Relaxed surfaces of CuHf15O32 (P1)

Miller indices refer to the conventional cell with roughly a = 8.9 Å, b = 8.9 Å, c = 8.9 Å, alpha = 110.8°, beta = 107.3°, gamma = 110.3°. A slab's termination, or an adsorbate's site, needn't be the most stable one. Unless it was free, the lattice is the bulk crystal's, which may come from another functional.

A (01-2) slab (3 Cu, 45 Hf and 96 O atoms, net moment 5 μB), relaxed in r2SCAN with the first 62 atoms held:
144
Lattice="8.8997 0 0 0.1623 14.195 0 0 0 28.5483" pbc="T T F"
O 6.335 0.656 11.774
Hf 4.114 0.801 11.809
O 7.087 4.538 11.836
O 1.727 4.556 11.836
Hf 4.161 7.907 11.784
O 4.943 2.794 11.855
O 5.024 9.904 11.872
O 1.778 11.683 11.866
O 7.129 11.843 11.931
O 2.218 1.501 12.132
O 2.287 8.624 12.143
O 0.258 14.036 12.135
O 0.12 6.806 12.195
Hf 6.914 2.531 12.593
O 4.842 6.06 12.56
Hf 6.99 9.65 12.636
O 4.676 13.175 12.605
O 0.131 2.809 12.771
O 0.185 9.907 12.766
Hf 7.092 6.246 12.904
Cu 7.428 13.514 12.985
Hf 0.954 0.947 13.736
Hf 0.989 8.001 13.736
O 3.499 4.277 13.787
Hf 1.27 4.393 13.845
O 3.546 11.33 13.821
O 4.271 8.118 13.899
Hf 1.338 11.449 13.929
O 4.099 1.046 13.954
O 7.736 0.993 13.972
O 2.093 6.34 13.971
O 7.773 8.1 13.98
O 2.101 13.415 14.062
O 8.349 12.178 14.172
O 6.062 3.238 14.304
O 8.32 5.059 14.293
O 6.13 10.338 14.311
Hf 4.095 6.135 14.66
O 1.972 9.563 14.735
Hf 4.184 13.228 14.654
O 1.863 2.602 14.766
O 6.176 6.307 14.789
O 6.257 13.46 14.861
Hf 4.132 2.717 15.057
Hf 4.198 9.771 15.057
Hf 6.93 4.477 15.839
Hf 7.042 11.599 15.755
O 0.568 0.735 15.944
Hf 7.19 0.803 16.006
O 0.627 7.748 15.996
Hf 7.305 7.893 16.031
O 8.053 2.8 16.094
O 4.807 4.58 16.088
O 8.134 9.886 16.077
O 1.379 11.63 16.058
O 4.918 11.648 16.058
O 1.258 4.74 16.153
O 5.316 1.521 16.364
O 3.287 6.933 16.357
O 5.41 8.592 16.354
O 3.311 13.898 16.417
O 8.033 13.152 16.782
O 3.689 7.37 7.361
O 3.739 8.641 7.392
O 3.51 1.434 7.541
O 3.79 12.035 7.623
O 3.922 4.834 7.689
O 6.044 14.011 8.09
Hf 4.149 13.903 8.407
Hf 4.183 3.027 8.491
O 6.263 2.864 8.563
O 6.381 9.931 8.585
Hf 4.385 10.489 8.595
Cu 4.402 6.224 8.751
O 7.543 6.309 9.407
Hf 6.66 0.96 9.569
O 1.016 1 9.664
O 0.327 4.42 9.694
O 4.961 7.796 9.685
Hf 6.951 8.187 9.662
O 0.46 11.473 9.669
Hf 7.14 4.327 9.771
O 0.632 8.106 9.763
O 7.946 13.497 9.777
O 4.66 1.142 9.859
O 5.095 4.899 9.912
Hf 7.234 11.613 9.943
O 5.171 11.853 9.916
O 2.914 3.276 10.031
O 3.019 10.224 10.02
O 3.167 13.408 10.381
Hf 0.969 6.233 10.472
Hf 1.049 13.348 10.457
O 7.77 2.457 10.555
Hf 1.027 2.659 10.75
O 2.966 6.416 10.688
O 7.785 9.741 10.67
Hf 1.079 9.834 10.791
Hf 3.784 4.5 11.548
Hf 3.865 11.613 11.591
O 6.506 7.834 11.709
Hf 1.118 2.827 16.78
O 7.622 6.085 16.831
Hf 1.228 9.595 16.805
O 3.241 2.735 17.009
O 3.333 9.859 16.989
Hf 1.463 13.39 17.119
Cu 1.631 6.366 17.278
O 6.632 11.336 17.898
Hf 4.193 0.929 17.994
O 6.524 4.193 17.956
Hf 4.315 8.026 17.959
Hf 4.329 4.26 18.088
Hf 4.397 11.392 18.051
O 6.925 0.916 18.153
O 6.913 8.049 18.198
O 2.289 8.023 18.443
O 2.276 0.815 18.577
O 0.22 2.679 18.588
O 2.475 4.878 18.629
O 0.241 9.738 18.561
O 2.521 11.975 18.623
O 5.009 6.21 18.695
Hf 7.293 13.104 18.748
O 5.134 13.316 18.687
Hf 7.197 6.033 18.783
O 0.313 6.366 18.785
O 0.398 13.51 18.896
O 4.922 2.567 19.122
O 4.992 9.731 19.098
Hf 7.206 2.617 19.318
Hf 7.243 9.739 19.316
O 7.857 4.559 20.146
O 7.945 11.666 20.129
Hf 1.022 1.152 20.228
Hf 1.062 4.807 20.156
Hf 1.041 8.247 20.169
Hf 1.17 11.909 20.209
O 7.956 1.366 20.618
O 7.992 8.448 20.598
O 1.636 10.044 20.844
O 1.592 2.974 20.856
O 1.499 6.489 21.086
O 1.624 13.569 21.156

A (2-10) slab (3 Cu, 45 Hf and 96 O atoms, net moment 8.9 μB), relaxed in r2SCAN with the first 66 atoms held:
144
Lattice="8.8586 0 0 0.0677 14.1958 0 0 0 28.6046" pbc="T T F"
O 7.312 0.791 11.745
Hf 0.671 4.446 11.741
O 7.289 7.804 11.741
Hf 0.621 11.503 11.754
O 2.607 8.68 12.149
O 2.587 1.556 12.157
O 4.755 3.3 12.207
O 4.799 10.395 12.218
O 7.327 4.803 12.423
O 7.463 11.694 12.434
O 4.375 13.467 12.44
Hf 6.61 2.612 12.527
O 0.803 6.402 12.542
O 4.273 6.425 12.461
Hf 6.687 9.689 12.52
O 0.727 13.477 12.5
O 8.829 2.666 12.603
O 8.9 9.627 12.622
Hf 6.449 13.406 12.743
Cu 6.415 6.482 13.008
Hf 3.655 4.576 13.499
Hf 3.6 11.65 13.495
O 5.564 1.076 13.698
O 5.618 8.165 13.737
O 1.4 4.352 13.848
Hf 3.514 7.979 13.834
O 1.392 11.406 13.826
Hf 3.468 0.874 13.874
O 5.56 5.161 14.26
O 5.495 12.238 14.347
O 7.749 7.018 14.394
O 7.708 13.982 14.36
O 1.419 1.128 14.506
O 2.895 13.257 14.515
O 7.12 2.891 14.561
O 1.532 8.201 14.576
O 7.158 9.988 14.588
O 3.677 2.876 14.657
O 2.979 6.143 14.737
Hf 0.751 6.22 14.66
O 3.695 9.985 14.661
Hf 0.793 13.314 14.666
Hf 0.409 9.858 14.838
Hf 0.379 2.805 14.853
Hf 6.436 0.997 15.641
Hf 6.485 8.14 15.684
O 8.462 4.679 15.788
O 8.533 11.748 15.807
O 4.172 0.751 15.982
Hf 6.362 4.449 15.995
O 4.263 7.934 15.987
Hf 6.48 11.589 15.982
O 8.349 1.626 16.39
O 8.396 8.698 16.399
O 1.705 10.442 16.448
O 1.682 3.341 16.459
O 4.346 4.641 16.676
O 1.258 6.414 16.681
O 6.469 6.424 16.741
O 4.277 11.946 16.664
O 1.224 13.567 16.702
Hf 3.569 2.635 16.761
Hf 3.561 9.755 16.769
O 5.78 9.808 16.845
O 6.612 13.544 16.783
O 5.783 2.574 16.863
O 1.015 8.376 7.444
O 1.069 4.861 7.747
O 1.026 1.213 7.764
O 1.297 11.881 7.834
O 7.358 3.36 7.881
O 7.437 10.352 7.887
Cu 1.319 13.631 8.197
Hf 0.509 6.704 8.339
O 6.748 13.463 8.308
O 7.324 6.435 8.399
Hf 0.473 10.079 8.417
Hf 0.379 3.145 8.472
Hf 6.62 11.631 9.157
Hf 6.5 4.46 9.274
O 4.261 4.366 9.43
O 4.374 11.533 9.445
O 8.5 1.299 9.591
Hf 6.543 0.674 9.686
O 8.566 8.328 9.652
Hf 6.549 7.828 9.787
O 4.354 8.067 9.825
O 4.403 0.945 9.871
O 8.439 4.47 10.026
O 1.779 6.704 9.999
O 8.495 11.539 9.99
O 1.941 13.905 10.03
O 1.69 9.835 10.141
O 1.612 2.832 10.202
O 6.262 2.741 10.358
O 5.823 6.067 10.415
O 6.278 9.812 10.374
Hf 3.764 6.126 10.5
Hf 3.812 13.212 10.491
Hf 3.659 2.753 10.595
Hf 3.726 9.885 10.572
O 6.047 13.136 10.676
Hf 0.74 1 11.339
Hf 0.791 8.084 11.399
O 2.734 4.6 11.595
O 2.731 11.7 11.562
Hf 3.296 6.351 17.044
Cu 3.256 13.616 17.351
Hf 0.516 4.558 17.819
Hf 0.587 11.705 17.822
O 7.194 4.377 18.032
O 7.243 11.5 18.036
Hf 0.354 0.993 18.071
Hf 0.361 8.144 18.113
O 2.497 8.239 18.124
O 2.485 1.099 18.215
O 2.413 5.114 18.56
O 2.428 12.257 18.592
O 4.147 2.955 18.738
O 4.596 6.899 18.668
O 4.207 10.231 18.651
O 7.197 1.134 18.778
Hf 6.575 6.239 18.8
O 7.154 8.252 18.793
Hf 6.663 13.362 18.842
O 4.618 13.755 18.775
O 0.439 2.859 18.853
O 8.686 6.281 18.904
O 0.443 9.979 18.885
Hf 6.165 10.023 19.042
O 8.764 13.358 18.954
Hf 6.133 2.839 19.054
O 5.656 4.768 20.025
Hf 3.58 8.297 20.014
O 5.816 11.867 20.115
Hf 3.755 12.147 20.094
Hf 3.539 1.416 20.193
Hf 3.585 4.802 20.159
O 5.414 1.709 20.57
O 5.334 8.939 20.595
O 3.162 6.613 20.939
O 2.955 3.155 21.028
O 3.198 10.201 20.964
O 3.226 13.786 21.015

A (101) slab (3 Cu, 45 Hf and 96 O atoms, net moment 7 μB), relaxed in r2SCAN with the first 64 atoms held:
144
Lattice="8.8009 0 0 -0.0746 14.3307 0 0 0 28.5323" pbc="T T F"
O 8.531 2.718 11.729
Hf 1.798 6.212 11.743
O 8.513 9.925 11.751
Cu 1.772 13.22 12.017
O 5.993 0.119 12.229
O 3.866 2.028 12.165
O 5.957 7.294 12.247
O 3.802 9.087 12.158
O 8.608 13.166 12.441
Hf 7.906 0.821 12.511
O 1.927 4.238 12.527
O 8.552 6.029 12.533
Hf 7.819 8.06 12.537
O 5.359 11.444 12.464
O 5.501 4.32 12.551
O 1.259 8.061 12.575
O 2.006 11.322 12.593
O 1.306 0.937 12.653
Hf 7.592 4.266 12.726
Hf 7.486 11.491 12.75
Hf 4.709 6.149 13.529
Hf 4.674 13.285 13.491
O 6.76 2.427 13.678
O 6.682 9.639 13.658
Hf 4.673 2.654 13.887
O 2.544 6.298 13.864
Hf 4.606 9.831 13.854
O 2.488 13.424 13.874
O 0.019 3.68 14.348
O 6.597 12.708 14.265
O 6.769 5.631 14.431
O -0.054 10.958 14.36
O 8.366 8.017 14.491
O 8.325 0.625 14.568
O 4.791 0.651 14.62
O 2.674 2.458 14.597
O 4.758 7.831 14.62
O 2.616 9.607 14.58
Hf 1.853 4.442 14.651
Hf 1.835 11.57 14.699
Hf 1.622 0.728 14.829
O 4.134 4.53 14.762
O 4.084 11.677 14.777
Hf 1.554 7.88 14.857
Hf 7.635 2.463 15.629
Hf 7.595 9.618 15.625
O 0.689 6.06 15.804
O 0.738 13.177 15.831
O 5.45 2.718 15.98
O 5.393 9.842 15.958
Hf 7.461 13.336 15.972
Cu 7.51 6.013 16.246
O 0.739 1.88 16.386
O 0.728 9.151 16.394
O 2.894 0.087 16.476
O 2.855 7.243 16.458
O 2.296 4.237 16.693
O 5.545 5.959 16.67
Hf 4.768 7.944 16.74
Hf 4.756 0.853 16.766
O 6.996 0.854 16.803
O 2.364 11.444 16.78
O 7.59 11.361 16.756
O 5.414 13.153 16.761
O 2.361 2.432 7.403
O 2.151 9.906 7.352
O 2.524 6.114 7.694
O 2.353 13.214 7.717
O 0.144 7.391 7.996
O 8.705 0.301 8.076
Cu 4.253 6.231 8.234
Hf 1.846 0.715 8.3
O 8.279 4.249 8.31
O 4.314 4.454 8.309
Hf 1.989 8.178 8.294
O 4.149 8.017 8.433
O 8.398 11.472 8.443
Hf 2.201 4.076 8.469
Hf 1.726 11.492 8.467
Hf 8.062 6.115 9.185
O 5.709 6.275 9.427
Hf 7.944 13.357 9.419
O 5.546 13.428 9.522
O 1.035 2.489 9.575
O 0.989 9.642 9.597
Hf 7.83 2.824 9.695
Hf 7.764 9.946 9.79
O 5.719 2.516 9.946
O 3.013 0.965 9.957
O 1.009 5.554 10.029
O 3.125 10.984 9.966
O 5.681 9.721 10.061
O 1.024 13.048 10.12
O 3.102 3.787 10.27
O 2.561 7.858 10.342
O 7.682 0.763 10.442
Hf 5.014 4.465 10.373
O 7.78 7.885 10.39
Hf 4.69 7.946 10.516
Hf 4.899 11.75 10.5
Hf 4.876 0.724 10.593
O 7.185 4.557 10.635
O 7.116 11.727 10.662
Hf 1.996 2.477 11.422
Hf 1.931 9.669 11.423
O 3.903 6.07 11.535
O 3.769 13.287 11.573
O 7.676 4.094 16.82
O 7.072 8.027 16.84
Hf 4.38 4.307 16.951
Hf 4.444 11.421 17.092
Hf 1.635 6.062 17.77
Hf 1.613 13.321 17.854
O 3.639 2.525 18.029
O 8.292 6.115 17.996
Hf 1.521 2.514 18.08
O 3.628 9.437 18.126
Hf 1.524 9.732 18.083
O 8.235 13.466 18.1
O 3.585 5.616 18.481
O 5.704 3.907 18.648
O 3.439 12.561 18.649
O 5.497 7.655 18.675
O 8.324 9.663 18.74
O 5.245 0.726 18.754
O 8.332 2.355 18.798
O 1.176 7.781 18.836
O 5.693 10.887 18.794
Hf 7.636 11.536 18.786
O 1.711 0.694 18.892
Hf 7.756 4.353 18.878
O 1.011 11.577 18.922
O 1.049 4.37 18.969
Hf 7.632 7.805 18.993
Hf 7.196 0.714 19.109
Hf 4.811 2.596 19.853
Hf 4.934 9.089 19.915
Hf 4.822 5.877 20.069
O 6.896 5.856 20.068
O 7.362 13.209 20.098
O 6.718 8.815 20.539
O 6.472 1.933 20.585
O 4.283 4.165 20.923
O 4.129 7.551 20.873

A (10-1) slab (2 Cu, 30 Hf and 64 O atoms, net moment 3.1 μB), relaxed in r2SCAN with the first 36 atoms held:
96
Lattice="8.8009 0 0 2.6003 8.4581 0 0 0 28.3225" pbc="T T F"
O 3.432 0.2 11.926
O 9.13 4.411 11.936
O 8.819 1.826 12.906
O 5.7 6.066 12.945
Hf 10.673 8.165 13.012
Hf 2.184 1.494 13.058
O 6.964 3.769 13.125
Hf 7.886 5.685 13.088
O 6.026 0.498 13.188
Cu 4.984 4.212 13.168
O 3.019 4.636 13.217
O 3.95 8.025 13.173
O 4.244 2.4 13.568
O 9.809 6.465 13.658
O 1.608 2.742 14.665
O 7.296 6.987 14.684
Hf 8.128 2.632 14.754
Hf 5.048 6.909 14.791
O 2.976 0.534 14.897
Hf 5.067 0.709 14.949
O 8.571 4.676 14.939
Hf 1.897 4.961 14.889
O 8.202 0.51 14.979
O 5.218 4.806 15.06
O 3.158 6.577 15.406
O 6.295 2.337 15.52
Hf 2.148 1.886 16.55
O 2.925 3.978 16.465
Hf 7.819 6.081 16.538
O 8.606 8.185 16.507
O 8.949 2.597 16.739
Hf 5.11 3.629 16.724
O 9.895 5.887 16.732
Hf 10.807 7.855 16.734
O 4.234 1.679 16.779
O 5.828 6.81 16.755
O 1.251 2.938 7.494
O 6.996 7.164 7.518
O 2.798 0.678 7.562
O 8.559 4.958 7.603
O 5.91 2.454 7.744
O 2.812 6.716 7.786
Hf 4.816 0.723 7.897
Hf 1.756 4.956 7.913
O 4.96 5.105 7.972
O 8.095 0.898 8.053
Hf 7.983 2.91 8.069
Hf 4.914 7.088 8.065
Hf 2.003 1.873 9.156
Hf 7.776 6.14 9.216
O 2.801 3.908 9.268
O 8.526 8.212 9.29
Hf 4.999 3.691 9.426
Hf 10.716 7.928 9.439
O 4.077 1.636 9.503
O 9.876 5.895 9.55
O 7.068 4.215 9.621
O 3.959 8.362 9.685
O 8.97 2.597 9.783
O 5.919 6.847 9.777
O 4.428 4.932 10.942
O 5.864 2.471 10.96
O 7.58 0.568 11.129
Hf 5.276 0.511 11.29
O 2.246 2.546 11.316
Hf 2.266 4.642 11.342
O 2.642 6.805 11.348
Hf 7.791 2.806 11.43
O 7.994 6.806 11.361
Hf 4.721 6.99 11.425
O 1.297 0.156 17.232
O 7.024 4.395 17.356
Hf 5.315 0.557 18.227
O 4.489 4.894 18.245
O 7.439 0.672 18.399
Hf 2.27 4.767 18.447
O 2.382 2.636 18.475
O 7.966 6.924 18.549
O 5.724 2.562 18.602
Hf 7.906 2.864 18.625
O 2.713 6.852 18.562
Hf 4.849 7.032 18.623
O 3.517 0.256 19.013
O 9.144 4.516 19.097
Cu 8.771 0.1 19.6
O 9.123 1.888 20.031
Hf 2.441 1.576 20.143
Hf 4.935 3.923 20.084
Hf 7.789 5.666 20.145
O 5.799 5.993 20.141
O 3.022 4.606 20.255
O 7.026 3.787 20.355
O 4.16 8.156 20.358
O 4.121 2.269 20.913
O 8.889 7.085 21.345
O 8.487 6.067 22.113
